Relaxed point defects in Sr3Ca4O9 (I4/mmm)

Each is one defect in a periodic cell, named by the atoms that it adds and removes. Nearby atoms may have rearranged, and its site needn't be the most stable one. Unless it was free, the lattice is the bulk crystal's, which may come from another functional.

O in place of one Ca atom (Ca31O73Sr24, charge -5, atomic moments summing to 0.9 μB), relaxed in r2SCAN:
128
Lattice="6.9601 -6.9601 0 6.9601 6.9601 0 5.2201 1.74 19.0316" pbc="T T T"
Sr 6.966 -3.514 0.04
Sr 10.438 -3.48 0.029
O 8.7 -1.743 0.04
Sr 3.449 -0.006 0.048
Sr 6.961 -0.007 0.038
O 5.217 1.735 0.035
O 5.225 -1.742 0.072
Sr 10.476 -0.012 0.054
O 8.702 1.728 0.087
Sr 6.963 3.509 0.064
Sr 10.445 3.474 0.073
O 13.927 -0.001 2.024
O 6.956 -3.536 2.538
O 10.425 -3.468 2.506
Ca 5.189 -1.751 2.542
Ca 8.716 -1.755 2.545
O 6.958 -0.001 2.485
Ca 5.192 1.767 2.509
Ca 8.713 1.766 2.547
O 10.433 3.485 2.535
O 3.407 0.005 2.553
O 10.5 0.002 2.553
O 6.957 3.552 2.568
Ca 8.634 -5.28 2.693
Ca 12.246 -1.671 2.706
Ca 12.241 1.675 2.679
Ca 8.633 5.287 2.714
O 13.899 0.017 3.495
O 5.207 1.749 4.719
Ca 6.939 -3.516 4.846
O 5.229 -1.713 4.807
O 8.656 -1.693 4.812
Ca 6.939 0.026 4.796
O 8.676 1.726 4.807
O 8.84 -5.045 4.939
Ca 10.451 -3.486 4.862
Ca 3.454 0.019 4.89
Ca 10.48 0.017 4.872
O 12.012 1.908 4.928
Ca 6.939 3.502 4.906
Ca 10.419 3.487 4.869
O 12.007 -1.883 4.959
O 8.845 5.073 4.962
O 6.671 0.325 6.935
O 6.924 -3.388 7.042
O 13.898 -0.014 6.993
O 10.473 -3.56 7.127
O 3.516 0.011 7.111
O 10.344 0.014 7.088
O 6.938 3.443 7.131
O 10.434 3.461 7.103
Sr 8.636 -5.23 7.521
Sr 12.185 1.728 7.54
Sr 12.174 -1.719 7.592
Sr 8.676 5.243 7.613
Sr 8.679 -1.74 7.725
Sr 5.223 -1.702 7.801
Sr 8.652 1.72 7.875
Sr 5.142 1.778 8.078
O 6.984 -0.013 8.372
O 6.897 -3.68 8.49
O 13.908 -0.029 8.504
O 10.645 0.107 8.536
O 10.414 -3.355 8.607
O 3.259 0.134 8.571
O 10.324 3.49 8.577
O 6.927 3.556 8.612
O 8.364 -1.353 9.891
O 12.053 5.394 10.119
O 8.676 5.228 10.449
O 12.144 -1.837 10.461
O 5.314 1.725 10.508
O 15.823 1.733 10.468
O 8.753 1.858 10.453
O 12.408 1.93 10.46
Sr 10.195 -0.236 11.023
Sr 13.886 0.052 11.023
Sr 14.142 3.764 10.958
Sr 10.618 3.511 11.122
Sr 6.952 -0.148 11.329
Sr 7.011 3.478 11.287
Sr 10.509 6.868 11.277
Sr 10.436 -3.498 11.457
O 11.972 1.498 11.836
O 12.274 -1.727 11.944
O 8.67 1.686 11.927
O 15.57 1.69 11.942
O 8.737 5.198 11.938
O 5.228 1.723 11.978
O 12.294 5.057 12.134
O 8.916 -1.928 12.223
Ca 12.164 -1.709 14.184
Ca 5.252 1.704 14.199
Ca 8.764 1.701 14.184
Ca 12.2 1.733 14.151
Ca 15.637 1.739 14.196
O 6.996 3.477 14.183
Ca 8.714 5.21 14.17
O 10.434 6.935 14.216
O 10.523 -3.566 14.266
Ca 8.682 -1.761 14.271
O 6.984 0.008 14.279
O 13.929 -0.015 14.278
O 10.435 3.444 14.295
Ca 12.209 5.152 14.256
O 10.489 0.024 14.352
O 13.919 3.397 14.405
Ca 10.439 -3.482 16.533
O 12.196 -1.752 16.548
O 5.247 1.717 16.459
Ca 6.993 3.491 16.493
O 8.707 5.207 16.523
Ca 10.423 6.925 16.513
O 8.727 -1.763 16.633
Ca 7.001 -0.032 16.552
Ca 10.457 -0.003 16.588
Ca 13.925 -0.007 16.551
O 8.712 1.735 16.56
O 12.19 1.719 16.582
O 15.676 1.713 16.569
Ca 13.924 3.448 16.623
Ca 10.453 3.453 16.567
O 12.184 5.203 16.607
Sr 5.226 1.732 18.82
O 6.97 3.482 18.93
O 10.436 6.948 18.947
O 10.443 -3.484 18.981
O 6.969 -0.009 18.972
